Relaxed surfaces of SrRh2Ge2 (I4/mmm)

Miller indices refer to the conventional cell with roughly a = 4.2 Å, c = 10.7 Å. A slab's termination, or an adsorbate's site, needn't be the most stable one. Unless it was free, the lattice is the bulk crystal's, which may come from another functional.

A (001) slab (12 Ge, 12 Rh and 6 Sr atoms), relaxed in r2SCAN:
30
Lattice="5.9254 0 0 0 5.9254 0 0 0 31.6959" pbc="T T F"
Sr 0 0 7.973
Ge 2.963 0 9.132
Ge 0 2.963 9.136
Rh 1.492 1.492 10.42
Rh 4.433 1.492 10.42
Rh 1.492 4.434 10.42
Rh 4.433 4.434 10.42
Ge 0 0 11.652
Ge 2.963 2.963 11.68
Sr 2.963 0 13.127
Sr 0 2.963 13.127
Ge 0 0 14.581
Ge 2.963 2.963 14.591
Rh 1.478 1.481 15.848
Rh 4.447 1.481 15.848
Rh 1.478 4.444 15.848
Rh 4.447 4.444 15.848
Ge 2.963 0 17.105
Ge 0 2.963 17.114
Sr 0 0 18.569
Sr 2.963 2.963 18.568
Ge 2.963 0 20.016
Ge 0 2.963 20.044
Rh 1.492 1.471 21.276
Rh 4.433 1.471 21.276
Rh 1.492 4.454 21.276
Rh 4.433 4.454 21.276
Ge 0 0 22.56
Ge 2.963 2.963 22.563
Sr 0 2.963 23.723

A (001) slab (6 Ge, 6 Rh and 3 Sr atoms), relaxed in r2SCAN with the first 5 atoms held:
15
Lattice="4.1899 0 0 0 4.1899 0 0 0 30.2448" pbc="T T F"
Sr 2.095 2.095 13.132
Ge 0 0 14.583
Rh 2.095 0 15.848
Rh 0 2.095 15.848
Ge 2.095 2.095 17.113
Sr 0 0 7.874
Ge 2.095 2.095 9.061
Rh 2.095 0 10.396
Rh 0 2.095 10.396
Ge 0 0 11.655
Sr 0 0 18.546
Ge 2.095 2.095 19.955
Rh 2.095 0 21.164
Rh 0 2.095 21.164
Ge 0 0 22.378

A (105) slab (24 Ge, 24 Rh and 12 Sr atoms), relaxed in r2SCAN:
60
Lattice="8.3798 0 0 -2.095 11.7994 0 0 0 26.9731" pbc="T T F"
Sr -0.001 0.252 7.902
Ge 2.129 2.606 8.156
Ge 6.251 2.608 8.158
Rh 2.094 4.951 8.546
Rh 6.286 4.953 8.547
Rh 0 3.148 9.265
Rh 4.189 3.124 9.293
Ge 4.188 5.633 9.336
Ge 0.001 5.672 9.298
Sr 2.101 8.143 9.591
Sr 6.279 8.106 9.67
Ge 0.012 10.579 9.88
Ge 4.177 10.58 9.88
Rh 2.102 1.222 10.165
Rh 6.278 1.222 10.165
Rh 2.095 11.152 11.038
Rh 6.285 11.142 11.052
Ge 0 1.764 11.258
Ge 4.19 1.762 11.284
Sr 6.287 4.349 11.566
Sr 2.093 4.352 11.567
Ge 0.002 6.858 11.852
Ge 4.188 6.853 11.866
Rh -0.006 9.312 12.003
Rh 4.196 9.31 12.003
Rh 2.093 7.46 12.981
Rh 6.287 7.453 12.99
Ge 2.095 9.883 13.101
Ge 6.285 9.875 13.124
Sr 2.081 0.641 13.486
Sr 6.298 0.641 13.487
Ge 0 3.206 13.849
Ge 4.19 3.198 13.872
Rh -0.002 5.628 13.983
Rh 4.192 5.621 13.992
Rh 2.089 3.772 14.97
Rh 6.29 3.77 14.97
Ge 2.097 6.228 15.107
Ge 6.283 6.224 15.121
Sr -0.002 8.732 15.407
Sr 4.192 8.73 15.406
Ge 2.095 11.319 15.689
Ge 6.285 11.317 15.715
Rh 0 1.939 15.921
Rh 4.19 1.929 15.935
Rh 2.102 0.06 16.808
Rh 6.278 0.06 16.808
Ge 2.107 2.502 17.093
Ge 6.273 2.502 17.093
Sr 0.006 4.975 17.303
Sr 4.184 4.938 17.382
Ge 2.096 7.448 17.637
Ge 6.283 7.409 17.675
Rh 6.284 9.933 17.708
Rh 2.096 9.957 17.68
Rh -0.001 8.128 18.426
Rh 4.191 8.13 18.427
Ge 0.034 10.474 18.815
Ge 4.156 10.476 18.817
Sr 0.001 1.03 19.071

A (103) slab (12 Ge, 12 Rh and 6 Sr atoms), relaxed in r2SCAN:
30
Lattice="4.1899 0 0 -2.095 8.307 0 0 0 30.4689" pbc="T T F"
Rh 2.095 1.866 8.033
Ge 0 7.796 8.177
Sr 2.095 5.274 8.356
Ge 0 2.751 8.591
Rh 0 0.266 9.153
Rh 0 6.907 10.468
Ge 0 4.464 10.816
Sr 2.095 1.971 11.099
Ge 2.095 7.705 11.416
Rh 2.095 5.295 11.78
Rh 0 3.737 13.165
Ge 0 1.341 13.595
Sr 0 7.103 13.867
Ge 2.095 4.565 14.112
Rh 2.095 2.157 14.552
Rh 0 0.574 15.917
Ge 2.095 6.473 16.357
Sr 0 3.935 16.602
Ge 2.095 1.39 16.874
Rh 0 7.301 17.304
Rh 2.095 5.743 18.689
Ge 2.095 3.333 19.053
Sr 0 0.76 19.37
Ge 0 6.574 19.653
Rh 0 4.131 20.001
Rh 2.095 2.465 21.316
Ge 0 8.287 21.878
Sr 2.095 5.764 22.113
Ge 0 3.242 22.292
Rh 0 0.865 22.436

A (116) slab (14 Ge, 14 Rh and 7 Sr atoms), relaxed in r2SCAN:
35
Lattice="5.9254 0 0 0 10.4166 0 0 0 25.2834" pbc="T T F"
Ge 0 3.782 7.816
Sr 0 0.493 8.09
Rh 1.484 5.616 8.27
Rh 4.442 5.616 8.27
Ge 0 7.502 8.318
Ge 2.963 1.094 9.258
Sr 2.963 8.25 9.493
Rh 1.488 3.016 9.606
Rh 4.438 3.016 9.606
Ge 2.963 4.942 9.998
Ge 0 8.919 10.759
Rh 1.474 0.441 11.099
Rh 4.451 0.441 11.099
Sr 0 5.682 11.072
Ge 0 2.35 11.418
Ge 2.963 6.434 12.35
Sr 2.963 3.137 12.642
Rh 1.479 8.346 12.642
Rh 4.447 8.346 12.642
Ge 2.963 10.257 12.933
Ge 0 3.925 13.866
Sr 0 0.593 14.211
Rh 1.474 5.833 14.184
Rh 4.451 5.833 14.184
Ge 0 7.773 14.524
Ge 2.963 1.332 15.285
Rh 1.488 3.258 15.677
Rh 4.438 3.258 15.677
Sr 2.963 8.441 15.79
Ge 2.963 5.18 16.025
Rh 1.484 0.659 17.013
Rh 4.442 0.659 17.013
Ge 0 9.19 16.965
Sr 0 5.782 17.193
Ge 0 2.493 17.467
